Relaxed structures from a DFT study of atomic Rh adsorbed on Al/Rh-terminated RhAl(110)

They can include metastable forms and reference structures, such as a clean host or a free molecule. Learned potentials proposed many of the starting structures, and made any amorphous part.

A slab (Al32Rh33), relaxed in rev-vdW-DF2 with the first 32 atoms held:
65
Lattice="10.3569 0 0 -3.4523 9.7646 0 0 0 22.5" pbc="T T F"
Rh 0.863 1.221 6
Al 3.452 1.221 6
Rh 6.042 1.221 6
Al 8.631 1.221 6
Al 0 3.662 6
Rh 2.589 3.662 6
Al 5.178 3.662 6
Rh 7.768 3.662 6
Rh -0.863 6.103 6
Al 1.726 6.103 6
Rh 4.315 6.103 6
Al 6.905 6.103 6
Al -1.726 8.544 6
Rh 0.863 8.544 6
Al 3.452 8.544 6
Rh 6.042 8.544 6
Al 0 0 8.114
Rh 2.589 0 8.114
Al 5.178 0 8.114
Rh 7.768 0 8.114
Rh -0.863 2.441 8.114
Al 1.726 2.441 8.114
Rh 4.315 2.441 8.114
Al 6.905 2.441 8.114
Al -1.726 4.882 8.114
Rh 0.863 4.882 8.114
Al 3.452 4.882 8.114
Rh 6.042 4.882 8.114
Rh -2.589 7.324 8.114
Al 0 7.324 8.114
Rh 2.589 7.324 8.114
Al 5.179 7.324 8.114
Rh 0.863 1.22 10.189
Rh 6.042 1.22 10.185
Rh 2.591 3.663 10.191
Al 5.185 3.663 10.239
Rh 7.777 3.655 10.192
Rh -0.863 6.103 10.185
Al 1.725 6.109 10.239
Rh 4.316 6.103 10.183
Al 6.905 6.096 10.239
Al 3.446 8.543 10.24
Rh 6.04 8.542 10.191
Rh 0.854 8.55 10.192
Al 3.45 1.214 10.263
Al 8.633 1.227 10.263
Al -0.005 3.657 10.263
Al -1.721 8.548 10.263
Rh 4.357 2.457 12.25
Rh 0.864 4.926 12.25
Rh 6.044 4.88 12.25
Rh 2.587 7.325 12.25
Rh 7.767 7.279 12.25
Rh 4.274 9.749 12.25
Rh 9.479 2.452 12.29
Rh -0.847 9.753 12.29
Al 6.928 2.449 12.438
Al 1.802 2.547 12.389
Al 3.471 4.908 12.435
Al 8.631 4.858 12.438
Al 0.001 7.347 12.438
Al 5.16 7.297 12.435
Al 6.83 9.658 12.389
Al 1.704 9.756 12.438
Rh 0.862 1.22 14.045

A slab (Al32Rh33, net moment 0.8 μB), relaxed in rev-vdW-DF2 with the first 32 atoms held:
65
Lattice="10.3569 0 0 -3.4523 9.7646 0 0 0 22.5" pbc="T T F"
Rh 0.863 1.221 6
Al 3.452 1.221 6
Rh 6.042 1.221 6
Al 8.631 1.221 6
Al 0 3.662 6
Rh 2.589 3.662 6
Al 5.178 3.662 6
Rh 7.768 3.662 6
Rh -0.863 6.103 6
Al 1.726 6.103 6
Rh 4.315 6.103 6
Al 6.905 6.103 6
Al -1.726 8.544 6
Rh 0.863 8.544 6
Al 3.452 8.544 6
Rh 6.042 8.544 6
Al 0 0 8.114
Rh 2.589 0 8.114
Al 5.178 0 8.114
Rh 7.768 0 8.114
Rh -0.863 2.441 8.114
Al 1.726 2.441 8.114
Rh 4.315 2.441 8.114
Al 6.905 2.441 8.114
Al -1.726 4.882 8.114
Rh 0.863 4.882 8.114
Al 3.452 4.882 8.114
Rh 6.042 4.882 8.114
Rh -2.589 7.324 8.114
Al 0 7.324 8.114
Rh 2.589 7.324 8.114
Al 5.179 7.324 8.114
Rh 0.862 1.214 10.185
Al 3.446 1.225 10.246
Rh 6.029 1.22 10.215
Al 8.631 1.226 10.237
Al 0.003 3.66 10.249
Rh 2.595 3.666 10.185
Al 5.18 3.666 10.232
Rh 7.762 3.665 10.185
Rh -0.868 6.107 10.185
Al 1.722 6.101 10.237
Rh 4.323 6.102 10.184
Al 6.907 6.101 10.245
Al -1.729 8.542 10.232
Al 3.452 8.544 10.25
Rh 6.045 8.537 10.184
Rh 0.859 8.556 10.215
Rh 7.817 0 12.241
Rh 9.48 2.45 12.25
Rh 0.85 4.892 12.25
Rh 6.034 4.87 12.245
Rh -2.58 7.335 12.245
Rh 2.606 7.277 12.241
Rh 2.546 0.049 12.288
Rh 4.255 2.466 12.287
Al 0.017 0.028 12.44
Al 6.89 2.426 12.428
Al 3.432 4.857 12.44
Al 8.627 4.885 12.425
Al 0.009 7.341 12.428
Al 5.188 7.317 12.411
Al 1.682 2.472 12.524
Al 1.837 9.686 12.507
Rh 3.979 0.849 14.239
